Relaxed crystal structures

PtGa (P4/mmm), relaxed in r2SCAN:
{"group": "P4/mmm", "cell": {"a": 3.021, "c": 3.252}, "sites": [["Pt", "1b", 0, 0, 0.5], ["Ga", "1c", 0.5, 0.5, 0]]}

Pt5Au3Zn4 (P2/m), relaxed in r2SCAN:
{"group": "P2/m", "cell": {"a": 4.66, "b": 5.773, "c": 13.608, "beta": 96.11}, "sites": [["Pt", "2m", 0.8261, 0, 0.0809], ["Pt", "2n", 0.8321, 0.5, 0.0826], ["Zn", "4o", 0.3225, 0.2505, 0.0773], ["Pt", "2m", 0.4495, 0, 0.2336], ["Pt", "2n", 0.4556, 0.5, 0.2334], ["Zn", "4o", 0.9565, 0.2448, 0.244], ["Pt", "2m", 0.148, 0, 0.4048], ["Au", "2n", 0.1519, 0.5, 0.4057], ["Au", "4o", 0.6536, 0.2468, 0.4114]]}

Pt5Au3Zn4 (P2/m), relaxed in LDA:
{"group": "P2/m", "cell": {"a": 4.602, "b": 5.679, "c": 13.395, "beta": 94.82}, "sites": [["Pt", "4o", 0.8287, 0.2497, 0.0827], ["Zn", "2m", 0.3209, 0, 0.0764], ["Zn", "2n", 0.3218, 0.5, 0.0763], ["Pt", "4o", 0.4376, 0.2488, 0.2339], ["Zn", "2m", 0.9415, 0, 0.2457], ["Zn", "2n", 0.9499, 0.5, 0.2431], ["Au", "4o", 0.1614, 0.2475, 0.4116], ["Pt", "2m", 0.6597, 0, 0.407], ["Au", "2n", 0.66, 0.5, 0.4066]]}

Pt10Au3Zn9 (C2/m), relaxed in r2SCAN:
{"group": "C2/m", "cell": {"a": 9.173, "b": 5.741, "c": 24.655, "beta": 92.63}, "sites": [["Pt", "4g", 0, 0.25, 0], ["Zn", "4i", 0.25, 0, 0], ["Pt", "8j", 0.3107, 0.2499, 0.0887], ["Zn", "4i", 0.0603, 0, 0.0884], ["Zn", "4i", 0.5604, 0, 0.0884], ["Pt", "8j", 0.1196, 0.2498, 0.1767], ["Zn", "4i", 0.3702, 0, 0.1777], ["Zn", "4i", 0.8698, 0, 0.1778], ["Pt", "8j", 0.4316, 0.2501, 0.2664], ["Zn", "4i", 0.18, 0, 0.2649], ["Zn", "4i", 0.679, 0, 0.265], ["Pt", "8j", 0.2301, 0.2493, 0.3515], ["Zn", "4i", 0.482, 0, 0.3567], ["Zn", "4i", 0.983, 0, 0.3558], ["Au", "8j", 0.0847, 0.251, 0.4506], ["Pt", "4i", 0.3342, 0, 0.4458], ["Au", "4i", 0.8343, 0, 0.4487]]}

Pt10Au3Zn3 (C2/m), relaxed in r2SCAN:
{"group": "C2/m", "cell": {"a": 9.682, "b": 5.569, "c": 18.279, "beta": 95.55}, "sites": [["Zn", "4i", 0.8441, 0, 0.0606], ["Pt", "4i", 0.3435, 0, 0.0611], ["Pt", "8j", 0.0934, 0.2499, 0.0609], ["Zn", "4i", 0.5305, 0, 0.1828], ["Pt", "4i", 0.0317, 0, 0.1831], ["Pt", "8j", 0.2811, 0.251, 0.182], ["Zn", "4i", 0.221, 0, 0.3048], ["Pt", "4i", 0.7165, 0, 0.3033], ["Pt", "8j", 0.469, 0.247, 0.3044], ["Au", "4i", 0.9059, 0, 0.433], ["Pt", "4i", 0.4058, 0, 0.4316], ["Au", "8j", 0.1563, 0.2497, 0.4336]]}

Pt3Hg2Zn2 (C2/m), relaxed in LDA:
{"group": "C2/m", "cell": {"a": 8.944, "b": 5.807, "c": 9.06, "beta": 99.11}, "sites": [["Pt", "4i", 0.1295, 0, 0.1116], ["Pt", "4i", 0.6331, 0, 0.1099], ["Zn", "8j", 0.3799, 0.2563, 0.127], ["Pt", "4i", 0.3656, 0, 0.3555], ["Hg", "8j", 0.1182, 0.248, 0.3788]]}

Pt10Au3Zn3 (P4/mmm), relaxed in r2SCAN:
{"group": "P4/mmm", "cell": {"a": 3.935, "c": 31.673}, "sites": [["Pt", "2f", 0, 0.5, 0], ["Zn", "2g", 0, 0, 0.0607], ["Pt", "2h", 0.5, 0.5, 0.0606], ["Pt", "4i", 0, 0.5, 0.1212], ["Zn", "2g", 0, 0, 0.1817], ["Pt", "2h", 0.5, 0.5, 0.182], ["Pt", "4i", 0, 0.5, 0.2425], ["Zn", "2g", 0, 0, 0.3033], ["Pt", "2h", 0.5, 0.5, 0.3027], ["Pt", "4i", 0, 0.5, 0.3628], ["Au", "2g", 0, 0, 0.43], ["Au", "2h", 0.5, 0.5, 0.4299], ["Au", "2e", 0, 0.5, 0.5]]}

Pt10Au3Zn3 (Pmma), relaxed in r2SCAN:
{"group": "Pmma", "cell": {"a": 5.578, "b": 3.865, "c": 22.775}, "sites": [["Pt", "2a", 0, 0, 0], ["Zn", "2f", 0.25, 0.5, 0.0602], ["Pt", "2f", 0.25, 0.5, 0.9396], ["Pt", "4i", 0.0003, 0, 0.1207], ["Pt", "2f", 0.25, 0.5, 0.1812], ["Zn", "2f", 0.25, 0.5, 0.8194], ["Pt", "4i", 0.0003, 0, 0.241], ["Zn", "2f", 0.25, 0.5, 0.3025], ["Pt", "2f", 0.25, 0.5, 0.6997], ["Pt", "4i", 0.0025, 0, 0.3621], ["Au", "2f", 0.25, 0.5, 0.4289], ["Au", "2f", 0.25, 0.5, 0.57], ["Au", "2c", 0, 0, 0.5]]}
